Relaxed structures from a DFT study of N on C's site next to a vacancy of Si in SiC (P63mc); 4H polytype, on the hexagonal site of C and the quasi-cubic site of Si

They can include metastable forms, forms that only their symmetry keeps from distorting, and reference structures, such as a clean host or a free molecule. Many lattices were held, and may come from another functional. Learned potentials proposed many of the starting structures, and made any amorphous part.

A supercell with the defect (79 C, 1 N and 79 Si atoms, charge -2, net moment 1 μB), relaxed in HSE06:
159
Lattice="-6.1558 10.6622 0 7.6948 -2.6655 -10.0772 -12.3116 -5.3311 0" pbc="T T T"
Si -1.538 -2.65 -10.062
Si 1.559 -2.646 -10.065
C -6.147 -5.332 -8.185
C -3.078 -5.333 -8.186
C -7.694 -2.667 -8.188
C -4.612 -2.662 -8.191
C -1.543 -2.666 -8.181
C 1.549 -2.667 -8.182
C 4.622 -2.668 -8.188
C -9.234 0.002 -8.186
C -6.157 0.002 -8.188
C -3.064 0.01 -8.217
C 3.083 -0.003 -8.188
C -1.538 2.642 -8.219
C -10.772 2.662 -8.187
C -7.696 2.669 -8.189
C -4.618 2.667 -8.187
C 1.54 2.658 -8.192
C -6.154 5.335 -8.186
C -3.073 5.329 -8.187
C 0.001 5.322 -8.193
C -0.001 -0.017 -8.05
Si -4.617 -6.222 -7.557
Si -6.156 -3.552 -7.563
Si -3.072 -3.551 -7.557
Si 0.004 -3.541 -7.561
Si -7.697 -0.893 -7.562
Si -4.603 -0.879 -7.575
Si -1.496 -0.866 -7.573
Si 1.503 -0.865 -7.577
Si 4.608 -0.884 -7.565
Si 0.005 1.714 -7.59
Si -9.234 1.775 -7.556
Si -6.158 1.78 -7.556
Si -3.07 1.771 -7.567
Si 3.068 1.766 -7.568
Si -7.693 4.445 -7.556
Si -4.615 4.444 -7.559
Si -1.537 4.42 -7.575
Si 1.538 4.421 -7.568
Si -3.079 7.11 -7.557
Si -0.001 7.1 -7.562
C -7.689 -6.222 -5.662
C -9.235 -3.556 -5.661
C -6.156 -3.553 -5.664
C -3.083 -3.56 -5.661
C -10.773 -0.889 -5.669
C -7.696 -0.888 -5.666
C -4.617 -0.886 -5.676
C -12.312 1.773 -5.663
C -9.235 1.78 -5.662
C -6.164 1.783 -5.659
C -3.075 1.773 -5.671
C -0.002 1.797 -5.658
C -10.773 4.44 -5.66
C -7.697 4.443 -5.661
C -4.619 4.441 -5.666
C -1.541 4.436 -5.671
C -6.156 7.113 -5.666
C -3.075 7.102 -5.66
C -1.567 -0.904 -5.65
C 1.562 -0.903 -5.649
Si 0 -0.003 -5.086
Si -6.156 -5.331 -5.04
Si -7.699 -2.665 -5.041
Si -4.616 -2.661 -5.044
Si -1.543 -2.662 -5.036
Si -9.238 0 -5.045
Si -6.153 0.003 -5.046
Si -3.075 -0.005 -5.037
Si 3.077 -0.006 -5.039
Si -10.773 2.664 -5.035
Si -7.701 2.673 -5.014
Si -4.612 2.662 -5.038
Si -1.531 2.661 -5.039
Si 1.532 2.664 -5.043
Si -9.233 5.33 -5.033
Si -6.155 5.338 -5.037
Si -3.078 5.326 -5.039
Si -0.001 5.325 -5.046
Si -4.612 8.001 -5.036
Si -1.54 7.996 -5.041
C -4.618 -2.661 -3.153
C -12.313 -0.001 -3.151
C -9.237 0.001 -3.163
C -6.15 0.004 -3.165
C 0.001 -0.003 -3.164
C -4.615 2.655 -3.167
C -6.161 5.333 -3.166
C -9.229 -5.328 -3.144
C -10.768 -2.665 -3.148
C -7.693 -2.66 -3.148
C -3.079 0 -3.146
C -13.854 2.664 -3.15
C -10.777 2.667 -3.146
C -7.712 2.681 -3.116
C -1.541 2.665 -3.146
C -12.312 5.334 -3.148
C -9.237 5.33 -3.146
C -3.082 5.325 -3.147
C -7.695 7.989 -3.145
C -4.617 7.989 -3.145
Si -10.776 -4.445 -2.527
Si -7.695 -4.436 -2.517
Si -12.31 -1.78 -2.521
Si -9.233 -1.77 -2.516
Si -6.153 -1.764 -2.517
Si -3.073 -1.776 -2.52
Si -13.856 0.885 -2.519
Si -10.768 0.89 -2.526
Si -7.691 0.898 -2.523
Si -4.616 0.895 -2.518
Si -1.533 0.886 -2.525
Si -3.088 3.545 -2.505
Si -15.394 3.554 -2.519
Si -12.317 3.556 -2.515
Si -9.252 3.566 -2.48
Si -6.139 3.559 -2.467
Si -10.772 6.225 -2.515
Si -7.687 6.209 -2.521
Si -4.627 6.209 -2.505
Si -6.155 8.884 -2.526
C -7.686 0.689 -0.694
C -6.006 3.621 -0.691
N -9.478 3.687 -0.736
C -10.775 -4.446 -0.625
C -12.291 -1.767 -0.623
C -9.239 -1.778 -0.619
C -6.142 -1.777 -0.62
C -13.85 0.892 -0.622
C -10.757 0.921 -0.631
C -4.6 0.889 -0.625
C -1.527 0.889 -0.624
C -3.041 3.543 -0.613
C -15.392 3.565 -0.622
C -12.335 3.557 -0.62
C -13.851 6.231 -0.621
C -10.777 6.234 -0.621
C -7.705 6.186 -0.63
C -4.612 6.244 -0.614
C -9.226 8.883 -0.623
C -6.16 8.877 -0.624
Si -13.836 -2.661 -0.003
Si -10.769 -2.668 -0.001
Si -7.69 -2.652 -0.001
Si -12.302 0.015 -0.006
Si -3.074 0.003 -0.006
Si -13.861 2.668 -0.002
Si -10.758 2.706 -0.028
Si -4.648 2.688 -0.018
Si -15.389 5.337 -0.004
Si -12.315 5.337 -0.003
Si -9.247 5.291 -0.032
Si -6.152 5.265 -0.019
Si -3.087 5.322 -0.008
Si -10.769 7.999 0
Si -7.698 7.969 -0.009
Si -4.616 7.997 -0.003
Si -6.158 10.653 -0.004
